Relaxed surfaces of Y6In3O2 (I4/mmm)

Miller indices refer to the conventional cell with roughly a = 4.7 Å, c = 24.8 Å. A slab's termination, or an adsorbate's site, needn't be the most stable one. Unless it was free, the lattice is the bulk crystal's, which may come from another functional.

A (001) slab (3 In, 2 O and 6 Y atoms), relaxed in r2SCAN+rVV10:
11
Lattice="4.667 0 0 0 4.667 0 0 0 24.9204" pbc="T T F"
Y 0 0 7.774
In 2.334 2.334 8.095
O 0 0 10
Y 2.334 0 10.392
Y 0 2.334 10.392
In 2.334 2.334 12.46
Y 2.334 0 14.528
Y 0 2.334 14.528
O 0 0 14.92
In 2.334 2.334 16.825
Y 0 0 17.146

A (101) slab (9 In, 6 O and 18 Y atoms), relaxed in r2SCAN+rVV10:
33
Lattice="4.667 0 0 -2.3335 12.5052 0 0 0 28.2766" pbc="T T F"
Y 0 2.653 7.745
O 2.334 3.051 7.931
Y 2.334 5.112 8.821
In 2.334 8.205 8.918
Y 0 10.373 9.022
In 2.334 12.483 9.269
Y 2.334 1.878 10.005
In 0 4.194 10.553
Y 0 7.419 11.032
O 0 9.762 11.297
Y 2.334 10.193 11.377
Y 0 1.562 12.286
O 2.334 1.897 12.342
Y 2.334 4.217 12.823
In 2.334 7.434 13.291
Y 0 9.659 13.69
In 2.334 11.634 14.138
Y 2.334 1.105 14.586
In 0 3.33 14.985
Y 0 6.547 15.453
O 0 8.867 15.934
Y 2.334 9.202 15.991
Y 0 0.57 16.899
O 2.334 1.002 16.979
Y 2.334 3.344 17.244
In 2.334 6.57 17.724
Y 0 8.886 18.272
In 2.334 10.785 19.008
Y 2.334 0.39 19.255
In 0 2.559 19.358
Y 0 5.651 19.455
O 0 7.712 20.345
Y 2.334 8.11 20.532

A (316) slab (24 In, 16 O and 48 Y atoms), relaxed in r2SCAN+rVV10:
88
Lattice="14.3313 0 0 6.0793 13.4482 0 0 0 26.1204" pbc="T T F"
O 4.477 7.339 7.958
In 17.29 11.842 7.994
Y 3.077 5.739 8.098
Y 14.555 10.403 8.146
Y 6.183 12.512 8.077
In 3.073 0.235 8.337
Y 7.912 3.058 8.536
Y 6.381 6.858 8.838
In 9.424 10.785 8.804
Y 11.947 1.288 8.948
O 9.731 1.934 9.014
O 2.29 3.917 9.108
Y 18.034 8.928 9.225
Y 15.236 2.143 9.266
In 15.024 7.66 9.277
Y 12.061 6.614 9.481
In 9.115 5.628 9.675
In 6.78 9.932 9.734
Y 15.107 13.338 9.653
Y 11.671 12.678 9.83
O 13.662 11.487 9.859
Y 4.151 2.998 10.041
O 13.914 0.247 10.051
In 12.825 3.881 10.692
Y 18.707 11.785 10.779
Y 15.701 5.016 10.904
Y 9.395 8.588 11.032
Y 12.962 9.478 11.011
In 6.85 1.772 11.141
Y 9.927 2.891 11.136
In 4.443 6.044 11.123
Y 7.868 12.663 11.295
O 11.536 7.727 11.412
O 17.929 9.72 11.622
Y 16.468 7.946 12.144
Y 13.465 1.239 12.182
Y 7.238 4.875 12.243
In 10.543 0.137 12.32
In 2.147 2.238 12.348
Y 10.795 5.715 12.445
In 10.655 11.341 12.431
Y 5.602 8.796 12.488
Y 13.719 12.44 12.592
O 9.277 3.962 13.05
O 15.586 5.854 13.07
Y 17.223 10.824 13.529
Y 4.93 1.02 13.633
Y 14.068 4.101 13.675
In 5.956 11.923 13.689
In 8.385 7.577 13.772
In 14.32 9.679 13.8
Y 3.293 4.941 13.877
Y 11.398 8.577 13.938
Y 8.395 1.87 13.977
O 6.934 0.096 14.498
O 13.327 2.089 14.709
Y 8.743 10.601 14.826
In 6.089 3.772 14.997
Y 14.937 6.925 14.984
In 3.681 8.044 14.98
Y 11.901 0.338 15.109
Y 1.137 1.228 15.089
Y 9.163 4.8 15.216
Y 12.235 11.479 15.341
In 12.038 5.935 15.429
Y 6.381 6.818 16.08
O 10.949 9.569 16.07
Y 4.94 10.586 16.29
O 17.28 11.777 16.261
In 15.748 4.187 16.445
In 9.831 13.332 16.386
Y 15.836 9.926 16.468
Y 12.802 3.201 16.639
In 9.839 2.155 16.843
Y 6.829 0.888 16.896
Y 9.627 7.673 16.855
O 8.242 5.898 17.012
O 15.132 7.882 17.107
Y 12.916 8.528 17.172
Y 4.15 2.958 17.282
In 7.187 12.479 17.316
Y 16.951 6.758 17.584
In 7.459 9.581 17.784
Y 7.454 4.077 18.023
Y 10.429 10.752 18.043
Y 16.387 12.861 17.974
In 13.653 11.422 18.127
O 6.054 2.477 18.163

A (211) slab (15 In, 10 O and 30 Y atoms), relaxed in r2SCAN+rVV10:
55
Lattice="10.4358 0 0 3.1307 12.3298 0 0 0 25.3452" pbc="T T F"
Y 5.006 9.935 7.574
O 10.339 9.305 7.927
In 10.5 4.186 8.268
Y 10.827 7.267 8.35
In 0.178 0.222 8.39
Y 8.367 9.942 8.454
Y 3.287 0.388 8.977
In 3.315 7.924 9.02
Y 8.295 2.21 9.436
Y 3.231 4.741 9.429
Y 11.576 10.395 9.362
O 6.235 10.355 9.529
O 3.08 2.514 9.658
Y 6.276 7.524 10.04
In 6.194 0.142 10.289
In 6.296 4.439 10.433
Y 0.976 2.305 10.533
Y 4.152 10.529 10.695
In 9.325 8.183 10.95
Y 9.377 4.987 11.338
O 9.314 2.625 11.525
Y 4.273 2.307 11.555
O 12.501 10.215 11.674
Y 7.317 10.523 11.675
Y 2.038 7.871 11.937
In 2.093 4.671 12.448
In 2.087 0.353 12.673
Y 7.313 2.328 12.673
Y 10.428 10.709 12.672
In 5.212 8.366 12.897
Y 5.267 5.165 13.408
Y 10.424 2.514 13.671
O 5.24 2.821 13.671
O 8.427 10.411 13.82
Y 3.032 10.729 13.79
Y 8.364 8.049 14.007
In 8.416 4.853 14.395
Y 3.153 2.508 14.65
Y 6.329 10.731 14.812
In 11.445 8.597 14.913
In 8.416 0.565 15.056
Y 11.465 5.513 15.305
O 4.225 10.522 15.688
O 1.071 2.682 15.817
Y 4.074 8.295 15.916
Y 9.446 10.826 15.909
Y 6.165 2.642 15.983
In 3.99 5.112 16.325
Y 0.888 0.319 16.368
Y 9.374 3.095 16.891
In 3.996 0.484 16.956
Y 6.914 5.769 16.996
In 7.241 8.85 17.077
O 7.402 3.731 17.418
Y 2.299 3.101 17.771

A (314) slab (24 In, 16 O and 48 Y atoms), relaxed in r2SCAN+rVV10 with the first 34 atoms held:
88
Lattice="12.7211 0 0 1.7122 14.6588 0 0 0 27.0606" pbc="T T F"
In 11.865 7.529 11.378
Y 9.422 5.586 11.608
Y 10.278 12.915 11.608
Y 7.219 11.044 11.689
In 6.846 3.658 11.806
O 2.386 14.58 11.955
O 9.479 10.78 12.236
In 3.307 7.043 12.385
Y 4.646 14.316 12.502
Y 0.731 5.115 12.583
Y 1.587 12.445 12.583
In 11.009 3.172 12.813
Y 8.566 1.228 13.043
Y 9.422 8.558 13.043
Y 6.363 6.686 13.124
In 7.702 13.959 13.241
O 1.53 10.222 13.39
O 8.623 6.422 13.671
In 2.45 2.686 13.82
Y 3.789 9.959 13.937
Y 12.596 0.758 14.018
Y 13.452 8.087 14.018
In 11.865 13.473 14.248
Y 8.566 4.2 14.478
Y 9.422 11.529 14.478
Y 5.507 2.328 14.559
In 6.846 9.601 14.676
O 13.395 5.865 14.825
O 7.766 2.065 15.106
In 3.307 12.987 15.255
Y 2.933 5.601 15.372
Y 12.596 3.729 15.453
Y 13.452 11.059 15.453
In 11.009 9.115 15.683
O 3.468 12.646 8.052
Y 1.836 3.431 8.229
In 4.325 5.364 8.347
Y 2.547 10.734 8.272
In 11.768 1.765 8.422
Y 5.5 12.916 8.704
Y 11.156 14.245 8.721
In 8.562 12.463 9.037
Y 7.313 5.348 9.133
O 2.555 8.72 9.236
Y 11.726 4.771 9.422
O 9.459 4.734 9.509
Y 1.797 6.601 9.508
Y 2.392 13.879 9.531
In 3.312 1.172 9.67
In 12.729 11.818 9.788
Y 4.704 8.368 9.93
Y 10.218 9.933 10.11
Y 9.353 2.575 10.154
O 1.213 4.351 10.337
Y 6.307 0.721 10.425
In 7.732 8.059 10.465
O 8.657 0.457 10.714
Y 0.673 2.121 11.109
In 4.158 11.375 11.054
Y 3.742 4.017 11.182
Y 1.572 9.479 11.173
Y 8.581 7.166 15.887
Y 6.411 12.628 15.878
In 5.995 5.27 16.006
Y 9.48 14.524 15.952
O 12.504 1.528 16.347
Y 2.134 1.265 16.636
In 2.42 8.586 16.595
O 8.94 12.294 16.724
Y 13.521 14.069 16.906
Y 12.656 6.712 16.95
Y 5.448 8.277 17.131
In 10.145 4.826 17.272
In 5.129 0.814 17.391
Y 7.761 2.766 17.53
Y 8.355 10.043 17.552
Y 11.148 11.873 17.638
O 13.415 11.911 17.552
O 7.598 7.924 17.825
Y 2.84 11.297 17.928
In 1.591 4.181 18.023
Y 11.718 2.4 18.34
Y 4.653 3.729 18.357
In 9.394 0.221 18.639
In 5.828 11.281 18.714
Y 7.606 5.911 18.789
Y 8.316 13.213 18.831
O 6.685 3.998 19.009

A (215) slab (18 In, 12 O and 36 Y atoms), relaxed in r2SCAN+rVV10:
66
Lattice="10.4358 0 0 -5.2179 13.3477 0 0 0 28.7367" pbc="T T F"
O -0.304 12.919 8.175
Y 2.954 0.359 8.557
Y 0.171 11.026 9.103
Y 6.23 0.895 9.284
In 4.018 3.224 9.29
In 3.165 11.817 9.487
Y 1.909 5.542 9.639
O 1.126 0.462 9.837
In 0.141 8.066 9.925
Y 9.497 1.212 10.244
Y 5.028 5.754 10.668
Y 3.111 8.949 10.802
Y -4.206 11.792 10.872
O 3.091 6.629 11.322
O 7.329 1.419 11.406
Y 2.092 1.821 11.422
In -0.067 4.048 11.355
In -1.091 12.656 11.434
Y -1.989 6.442 11.54
In 6.227 8.661 11.603
Y 5.245 2.166 12.197
Y 2.075 12.643 12.397
Y -1.004 9.68 12.542
Y 1.045 6.683 12.67
Y 8.371 2.571 13.152
In -0.008 0.148 13.281
In 6.304 4.89 13.288
O -1.029 7.481 13.391
O 3.133 2.296 13.461
Y 4.163 7.139 13.643
In 2.088 9.632 13.697
Y 1 3.038 14.27
Y 3.142 0.137 14.373
Y 5.206 10.47 14.364
Y 7.348 7.569 14.467
In 6.261 0.975 15.039
Y 4.185 3.468 15.093
O -1.058 3.126 15.346
O 5.216 8.311 15.276
In 2.045 5.717 15.449
In -2.079 10.459 15.455
Y -0.023 8.036 15.585
Y 7.303 3.924 16.067
Y 9.352 0.927 16.194
Y 1.055 11.311 16.34
Y 3.104 8.441 16.54
In 2.122 1.946 17.134
Y -0.098 4.165 17.197
Y 6.256 8.785 17.315
O 1.02 9.188 17.331
In 4.222 11.299 17.302
O 5.258 3.978 17.415
In -2.02 6.559 17.382
Y 5.237 1.658 17.935
Y -3.099 12.162 17.865
Y 3.321 4.853 18.069
Y -1.148 9.395 18.493
In 8.208 2.54 18.812
O -3.213 10.144 18.899
Y 6.44 5.065 19.097
In -0.034 12.138 19.25
In 4.33 7.383 19.447
Y 2.119 9.712 19.452
Y 2.96 12.929 19.633
Y 5.394 10.248 20.179
O 3.435 11.036 20.562

A (114) slab (12 In, 8 O and 24 Y atoms), relaxed in r2SCAN+rVV10:
44
Lattice="6.6002 0 0 3.3001 13.9462 0 0 0 27.4969" pbc="T T F"
O 6.6 13.128 8.138
In 6.6 0.718 8.753
Y 4.949 12.001 8.853
Y 8.252 12.001 8.853
Y 3.3 1.11 9.05
In 6.6 9.28 9.141
Y 5.013 6.758 9.894
Y 8.188 6.758 9.894
In 3.3 4.106 10.197
Y 6.6 3.391 10.267
O 3.3 11.416 10.534
O 6.6 5.626 11.05
In 6.6 13.044 11.559
Y 4.963 10.296 11.723
Y 8.238 10.296 11.723
Y 3.3 13.433 11.721
In 3.3 7.702 12.246
Y 1.655 5.123 12.834
Y 4.945 5.123 12.834
Y 3.3 1.956 12.95
In 6.6 2.381 13.216
O 6.6 9.808 13.452
O 3.3 4.028 14.045
In 3.3 11.455 14.281
Y 6.6 11.881 14.547
Y 4.955 8.713 14.663
Y 8.245 8.713 14.663
In 6.6 6.134 15.251
Y 6.6 0.404 15.776
Y 1.663 3.54 15.774
Y 4.938 3.54 15.774
In 3.3 0.792 15.937
O 3.3 8.21 16.446
O 6.6 2.42 16.963
Y 3.3 10.445 17.23
In 6.6 9.731 17.3
Y 1.712 7.079 17.603
Y 4.888 7.079 17.603
In 3.3 4.556 18.356
Y 6.6 12.727 18.446
Y 1.649 1.835 18.644
Y 4.951 1.835 18.644
In 3.3 13.118 18.744
O 3.3 0.708 19.359

A (103) slab (9 In, 6 O and 18 Y atoms), relaxed in r2SCAN+rVV10:
33
Lattice="4.667 0 0 -2.3335 14.1401 0 0 0 27.6777" pbc="T T F"
In 2.334 2.898 7.974
Y 0 5.189 8.648
Y 2.334 10.381 8.805
O 0 10.611 9.148
In 2.334 7.216 9.454
Y 0 1.759 9.703
Y 0 12.398 10.525
O 0 3.951 10.585
Y 0 8.89 10.715
Y 2.334 4.373 10.811
In 2.334 1.179 11.772
In 2.334 10.908 11.998
Y 2.334 7.807 12.763
Y 0 3.151 12.868
O 0 8.113 12.96
Y 2.334 13.778 13.553
In 2.334 4.898 13.839
Y 0 10.157 14.125
O 0 1.682 14.717
Y 0 6.645 14.81
Y 2.334 1.989 14.915
In 0 13.028 15.68
In 2.334 8.616 15.905
Y 2.334 5.422 16.866
Y 0 0.905 16.963
O 0 5.844 17.093
Y 2.334 11.538 17.152
Y 0 8.036 17.975
In 2.334 2.579 18.224
O 2.334 13.325 18.53
Y 0 13.555 18.873
Y 0 4.607 19.03
In 2.334 6.898 19.703

A (116) slab (12 In, 8 O and 24 Y atoms), relaxed in r2SCAN+rVV10:
44
Lattice="6.6002 0 0 0 15.7781 0 0 0 25.0472" pbc="T T F"
O 0 11.502 8.138
In 0 7.55 8.393
Y 0 1.645 8.601
In 3.3 2.273 8.57
Y 1.658 10.275 8.601
Y 4.942 10.275 8.601
Y 1.572 4.916 8.658
Y 5.028 4.916 8.658
In 3.3 12.967 9.016
Y 0 13.2 9.438
O 0 3.591 9.688
O 3.3 9.397 10.15
Y 3.3 15.504 10.848
In 3.3 5.44 11.112
Y 1.633 8.074 11.108
Y 4.968 8.074 11.108
In 0 0.073 11.207
Y 1.658 2.831 11.369
Y 4.943 2.831 11.369
In 0 10.792 11.503
Y 3.3 11.189 11.657
O 3.3 1.522 12.35
O 0 7.256 12.697
Y 0 13.368 13.39
In 3.3 13.765 13.544
Y 1.642 5.947 13.678
Y 4.958 5.947 13.678
In 3.3 8.706 13.841
Y 1.667 0.705 13.939
Y 4.933 0.705 13.939
In 0 3.339 13.935
Y 0 9.053 14.199
O 0 15.159 14.897
O 3.3 5.188 15.359
Y 3.3 11.357 15.609
In 0 11.59 16.031
Y 1.728 3.862 16.389
Y 4.872 3.862 16.389
Y 3.3 7.133 16.446
Y 1.642 14.282 16.446
Y 4.958 14.282 16.446
In 0 6.505 16.477
In 3.3 1.229 16.654
O 3.3 13.055 16.909

A (115) slab (24 In, 16 O and 48 Y atoms), relaxed in r2SCAN+rVV10:
88
Lattice="6.6002 0 0 3.3001 29.5974 0 0 0 27.6131" pbc="T T F"
O 6.6 12.311 8.142
Y 1.653 11.128 8.748
Y 4.948 11.128 8.748
In 6.6 8.403 8.785
In 3.3 13.781 8.881
Y 6.6 14.152 9.217
Y 1.578 5.827 9.279
Y 5.022 5.827 9.279
In 3.3 3.184 9.395
Y 6.6 2.555 9.476
O 3.3 26.187 9.5
In 3.3 22.264 10.088
Y 4.957 25.003 10.071
Y 8.244 25.003 10.071
In 6.6 27.726 10.278
O 6.6 4.588 10.402
O 3.3 10.394 10.376
Y 4.884 19.661 10.585
Y 8.317 19.661 10.585
Y 3.3 16.28 10.659
In 6.6 17 10.663
Y 3.3 27.991 10.651
Y 1.636 9.172 11.455
Y 4.964 9.172 11.455
In 6.6 11.911 11.539
O 3.3 18.431 11.641
In 3.3 6.546 11.704
Y 3.3 12.292 11.739
O 6.6 24.256 11.682
Y 3.3 0.83 11.871
Y 1.656 3.969 12.137
Y 4.944 3.969 12.137
In 6.6 1.19 12.183
Y 4.935 23.012 12.747
Y 8.265 23.012 12.747
In 3.3 25.764 12.92
In 6.6 20.388 12.994
Y 6.6 26.161 13.045
O 6.6 8.518 13.134
O 3.3 2.746 13.22
Y 6.6 14.605 13.196
Y 4.956 17.765 13.373
Y 8.245 17.765 13.373
In 3.3 15.014 13.512
In 3.3 10.064 14.101
Y 1.644 7.313 14.24
Y 4.956 7.313 14.24
Y 6.6 10.473 14.417
O 3.3 22.333 14.393
O 6.6 16.56 14.479
In 6.6 4.691 14.619
Y 3.3 28.514 14.568
In 6.6 28.912 14.693
Y 1.665 2.066 14.866
Y 4.935 2.066 14.866
In 6.6 23.888 15.43
Y 4.944 21.11 15.476
Y 8.256 21.11 15.476
Y 3.3 24.248 15.742
O 6.6 0.822 15.931
Y 3.3 12.786 15.874
In 3.3 18.532 15.909
O 3.3 6.648 15.972
In 6.6 13.167 16.074
Y 4.964 15.906 16.158
Y 8.236 15.906 16.158
Y 1.716 5.417 17.028
Y 4.884 5.417 17.028
In 6.6 8.078 16.951
Y 3.3 8.798 16.954
Y 6.6 26.685 16.962
O 3.3 14.685 17.237
O 6.6 20.49 17.211
In 3.3 26.949 17.335
Y 1.644 0.075 17.542
Y 4.957 0.075 17.542
In 3.3 2.814 17.525
Y 6.6 22.523 18.137
O 6.6 28.489 18.114
In 3.3 21.895 18.218
Y 5.022 19.252 18.334
Y 8.178 19.252 18.334
Y 6.6 10.927 18.397
In 3.3 11.297 18.732
In 6.6 16.675 18.828
Y 1.653 13.95 18.865
Y 4.948 13.95 18.865
O 6.6 12.767 19.471

A (217) slab (18 In, 12 O and 36 Y atoms), relaxed in r2SCAN+rVV10:
66
Lattice="10.4358 0 0 1.0436 14.2933 0 0 0 27.1262" pbc="T T F"
O 0.746 1.416 8.195
Y 9.209 2.225 8.444
In 10.267 5.261 8.781
Y 8.191 7.732 8.82
In 6.489 10.419 8.824
Y 2.04 2.906 9.092
Y 2.253 13.94 9.331
In 4.25 0.534 9.58
O 7.405 2.593 9.702
Y 9.424 11.133 9.705
Y 0.847 7.952 9.836
Y 5.349 3.396 9.961
O 9.329 8.958 10.416
In 2.034 10.958 10.371
Y 4.288 8.798 10.595
In 6.231 6.387 10.679
Y 7.289 0.732 11.011
O 3.189 3.734 11.084
Y 8.384 4.144 11.08
Y 5.291 12.128 11.232
In 10.436 1.652 11.464
Y 1.098 4.592 11.797
Y 7.284 9.135 11.758
O 5.213 10.036 12.34
Y 3.183 1.769 12.357
In 8.327 12.166 12.381
In 2.157 7.447 12.509
Y 4.233 5.149 12.65
Y 10.423 9.68 12.665
Y 1.001 13.097 12.884
O 9.413 4.906 13.034
In 6.279 2.748 13.152
Y 3.159 10.268 13.373
Y 7.277 5.733 13.753
In 4.157 13.252 13.974
O 1.022 11.094 14.092
Y 9.435 2.904 14.242
Y 10.449 6.321 14.461
Y 6.202 10.852 14.476
In 8.279 8.553 14.618
In 2.109 3.835 14.745
O 5.222 5.965 14.786
Y 7.253 14.232 14.769
Y 9.338 11.409 15.329
Y 3.152 6.866 15.368
In 9.392 0.055 15.662
Y 5.145 3.873 15.894
Y 2.052 11.857 16.046
O 7.247 12.267 16.042
Y 2.103 0.975 16.115
In 4.204 9.614 16.447
Y 6.148 7.202 16.531
O 1.106 7.043 16.71
In 8.402 5.043 16.755
Y 5.087 12.605 17.165
Y 9.589 8.049 17.29
Y 1.012 4.867 17.422
O 3.03 13.408 17.424
In 5.142 1.174 17.547
Y 8.183 2.061 17.795
Y 8.396 13.095 18.034
In 3.947 5.581 18.302
Y 2.245 8.268 18.306
In 10.605 10.739 18.345
Y 1.227 13.776 18.682
O 8.646 0.291 18.931

A (2 1 13) slab (24 In, 16 O and 48 Y atoms), relaxed in r2SCAN+rVV10:
88
Lattice="10.4358 0 0 -1.0436 18.3026 0 0 0 28.6948" pbc="T T F"
In 9.605 4.916 7.731
Y 2.081 5.827 8.308
Y 0.918 2.414 8.474
In 5.201 6.017 9.082
In 2.975 0.098 9.195
Y 4.017 2.956 9.348
Y 8.43 7.269 9.555
O 2.081 4.081 9.695
Y 0.861 15.438 9.696
O 2.838 14.64 9.766
Y 7.425 3.983 9.873
Y 4.132 16.321 10.184
In 1.061 7.827 10.49
In 9.363 1.698 10.631
Y 0.019 4.613 10.832
O 9.491 16.135 10.809
Y 7.44 16.98 10.863
Y 4.115 8.823 10.998
O 8.382 5.709 11.146
In 6.316 14.149 11.337
Y 3.245 13.298 11.403
Y 3.134 5.491 11.509
Y 0.048 18.003 11.696
In 7.308 9.295 11.877
O 5.25 17.672 11.858
In 5.268 3.323 12.096
Y 6.28 6.27 12.096
Y 4.203 0.384 12.336
Y 0.041 10.382 12.336
O 4.164 7.291 12.59
Y 9.391 14.704 12.558
Y 9.409 7.058 12.838
Y 7.348 1.17 12.883
In 2.062 15.775 12.855
O 2.114 1.005 13.348
In 3.098 10.822 13.293
Y 6.303 11.884 13.553
Y 5.267 16.146 13.606
Y -0.004 2.002 13.729
In 1.04 4.919 13.698
Y 2.066 7.813 13.672
O 0.006 8.861 14.004
In 8.348 17.307 14.06
Y 5.203 8.563 14.326
Y 3.146 2.791 14.369
In 9.392 12.35 14.635
O 8.343 2.493 14.691
Y 6.283 3.541 15.023
In 7.309 6.436 14.996
Y 8.352 9.353 14.965
Y 2.038 13.511 15.089
Y 1.002 17.773 15.142
O 6.235 10.349 15.347
In 5.25 0.532 15.402
Y 1.001 10.184 15.812
In 5.243 13.881 15.839
Y 9.376 4.296 15.857
O 4.184 4.063 16.105
Y 8.35 14.953 16.137
Y 8.308 0.973 16.359
Y 4.145 10.971 16.358
Y 2.068 5.084 16.599
In 3.081 8.031 16.599
In 1.041 2.059 16.818
O 2.055 11.984 16.837
Y 7.257 11.654 16.999
Y 5.215 5.863 17.185
Y 4.06 16.358 17.292
In 0.989 15.508 17.358
O -0.033 5.645 17.549
Y 4.233 2.531 17.697
Y -0.135 12.677 17.832
Y 8.33 6.741 17.863
O 8.249 13.522 17.886
In 9.421 9.656 18.064
In 7.287 3.527 18.204
Y 3.173 13.336 18.511
Y 0.923 7.371 18.822
O 4.467 15.017 18.929
O 6.268 7.273 19
Y 6.444 14.218 18.999
Y -0.082 4.085 19.14
Y 4.331 8.398 19.347
In 5.373 11.256 19.5
In 3.148 5.337 19.613
Y 7.431 8.94 20.22
Y 6.268 5.528 20.387
In 9.18 6.438 20.964
